Relaxed structures: ZnS0.25Te0.75/MgS on ZnSe0.94Te0.06(110)

Each layer is strained to the substrate's lattice, and an alloy is one quasirandom cell.

Bulk ZnS0.25Te0.75, strained in its (110) plane (4 S, 12 Te and 16 Zn atoms), relaxed in r2SCAN+rVV10:
32
Lattice="8.0243 0 0 0 11.348 0 0 0 8.6272" pbc="T T T"
S 1.976 4.193 1.117
Te 6.037 4.171 1.112
Zn 0.154 5.623 1.071
Zn 3.845 5.585 1.096
S 1.958 9.911 1.113
Te 6.043 9.96 1.106
Zn 3.824 11.247 1.078
Zn 0.167 0.039 1.24
Zn 1.879 2.873 3.073
S 0.112 1.344 3.201
Te 3.958 1.351 3.203
Zn 6.206 2.645 3.231
Te 0.071 7.099 3.201
Te 3.913 7.091 3.209
Zn 5.999 8.524 3.221
Zn 1.993 8.812 3.247
Zn 0.191 0.076 5.212
Te 1.985 4.132 5.381
Te 6.042 4.163 5.36
Zn 3.982 5.717 5.383
Zn 0.032 5.754 5.384
S 1.967 9.926 5.363
Te 6.044 9.969 5.362
Zn 3.815 11.303 5.378
Te 0.083 1.294 7.564
Te 3.933 1.34 7.57
Zn 6.043 2.789 7.554
Te 0.082 7.102 7.571
Te 3.944 7.111 7.579
Zn 6.044 8.584 7.561
Zn 1.985 8.837 7.552
Zn 1.981 3.002 7.742

Bulk MgS, strained in its (110) plane (MgS), relaxed in r2SCAN+rVV10:
{"group": "Imm2", "cell": {"a": 3.97, "b": 4.012, "c": 5.674}, "sites": [["Mg", "2a", 0, 0, 0.2512], ["S", "2b", 0, 0.5, 0.4988]]}

A superlattice of the two layers (32 Mg, 40 S, 24 Te and 32 Zn atoms), relaxed in r2SCAN:
128
Lattice="8.0243 0 0 0 11.348 0 0 0 33.1341" pbc="T T T"
Zn 3.864 0.053 0.928
Zn 0.145 5.729 0.949
Zn 3.863 5.676 1.006
Te 6.053 10.034 1.006
Zn 0.146 0.183 1.12
S 1.978 4.28 1.063
Te 6.044 4.253 1.094
S 1.975 10.057 1.142
Zn 1.877 2.987 3.031
S 0.101 1.451 3.128
Te 3.958 1.451 3.116
Te 0.076 7.215 3.106
Te 3.915 7.208 3.126
Zn 6.198 2.759 3.221
Zn 6.002 8.656 3.17
Zn 1.997 8.943 3.247
Zn 0.181 0.193 5.149
Zn 3.818 0.074 5.311
Te 1.983 4.248 5.329
Te 6.04 4.286 5.331
Zn 3.98 5.836 5.307
Zn 0.032 5.876 5.306
S 1.963 10.055 5.336
Te 6.041 10.082 5.318
Te 0.075 1.409 7.509
Te 3.933 1.453 7.514
Zn 6.039 2.907 7.519
Te 0.076 7.216 7.509
Te 3.939 7.227 7.51
Zn 6.039 8.699 7.521
Zn 1.98 8.948 7.511
Zn 1.978 3.11 7.691
Zn 0.146 5.743 9.645
Zn 3.822 0.016 9.658
S 1.97 4.312 9.689
Te 6.031 4.29 9.705
Zn 3.842 5.702 9.652
S 1.951 10.034 9.691
Te 6.032 10.058 9.71
Zn 0.147 0.149 9.81
Zn 1.869 3.006 11.661
S 0.098 1.472 11.762
Te 3.943 1.475 11.784
Zn 6.19 2.765 11.829
Te 0.072 7.2 11.794
Te 3.897 7.197 11.775
Zn 5.993 8.615 11.835
Zn 1.984 8.93 11.821
Zn 0.139 0.211 13.765
Zn 3.987 5.812 13.94
S 1.946 10.075 13.917
Zn 3.82 0.08 13.959
Te 1.973 4.24 13.991
Te 6.036 4.26 13.982
Zn 0.011 5.869 13.993
Te 6.03 10.07 13.977
Zn 1.986 8.88 16.018
Te 0.016 1.385 16.117
Te 3.98 7.225 16.112
Te 3.989 1.408 16.194
Te 0.025 7.213 16.181
Zn 1.987 3.009 16.313
Zn 6.03 2.984 16.255
Zn 6.027 8.78 16.26
S 2.007 9.832 18.225
S 2.008 4.19 18.321
S 6.015 4.179 18.274
Mg 4.009 5.57 18.332
S 6.017 9.847 18.344
Mg 0.001 5.549 18.373
Mg 0.01 11.19 18.384
Mg 4.001 11.188 18.422
Mg 2.008 8.383 20.217
S 0.003 1.325 20.313
S 4.015 1.327 20.34
Mg 2.01 2.715 20.278
Mg 6.02 2.72 20.253
S 0.005 6.989 20.328
S 4.013 6.987 20.31
Mg 6.021 8.371 20.288
S 6.024 4.145 22.249
S 2.011 9.81 22.229
S 2.011 4.142 22.27
Mg 0.008 5.546 22.295
Mg 4.015 5.548 22.285
S 6.024 9.82 22.263
Mg 0.008 11.224 22.285
Mg 4.015 11.218 22.296
Mg 6.025 2.71 24.232
Mg 2.012 8.397 24.238
Mg 6.026 8.385 24.241
S 0.01 1.305 24.267
S 4.016 1.308 24.264
Mg 2.013 2.714 24.254
S 0.01 6.986 24.262
S 4.016 6.984 24.261
S 2.013 4.139 26.241
S 6.026 4.147 26.209
Mg 0.011 5.549 26.237
Mg 4.016 5.551 26.244
S 2.012 9.812 26.241
S 6.027 9.826 26.21
Mg 4.016 11.22 26.238
Mg 0.01 11.226 26.256
S 4.024 1.304 28.213
Mg 2.012 2.698 28.22
Mg 6.026 2.716 28.186
S 0.003 6.986 28.21
S 4.023 6.988 28.223
Mg 2.011 8.385 28.238
Mg 6.027 8.395 28.18
S 0.002 1.298 28.251
S 2.014 4.157 30.177
S 6.02 4.16 30.156
Mg 0.02 5.547 30.184
Mg 4.001 5.56 30.209
S 2.013 9.807 30.234
S 6.026 9.818 30.158
Mg 0.024 11.214 30.249
Mg 4.004 11.207 30.186
S 3.947 1.347 32.12
Mg 6.026 2.616 32.053
S 0.079 7.011 32.141
Mg 6.025 8.275 32.061
S 0.076 1.351 32.209
Mg 2.01 2.826 32.212
S 3.945 6.998 32.196
Mg 2.006 8.513 32.315
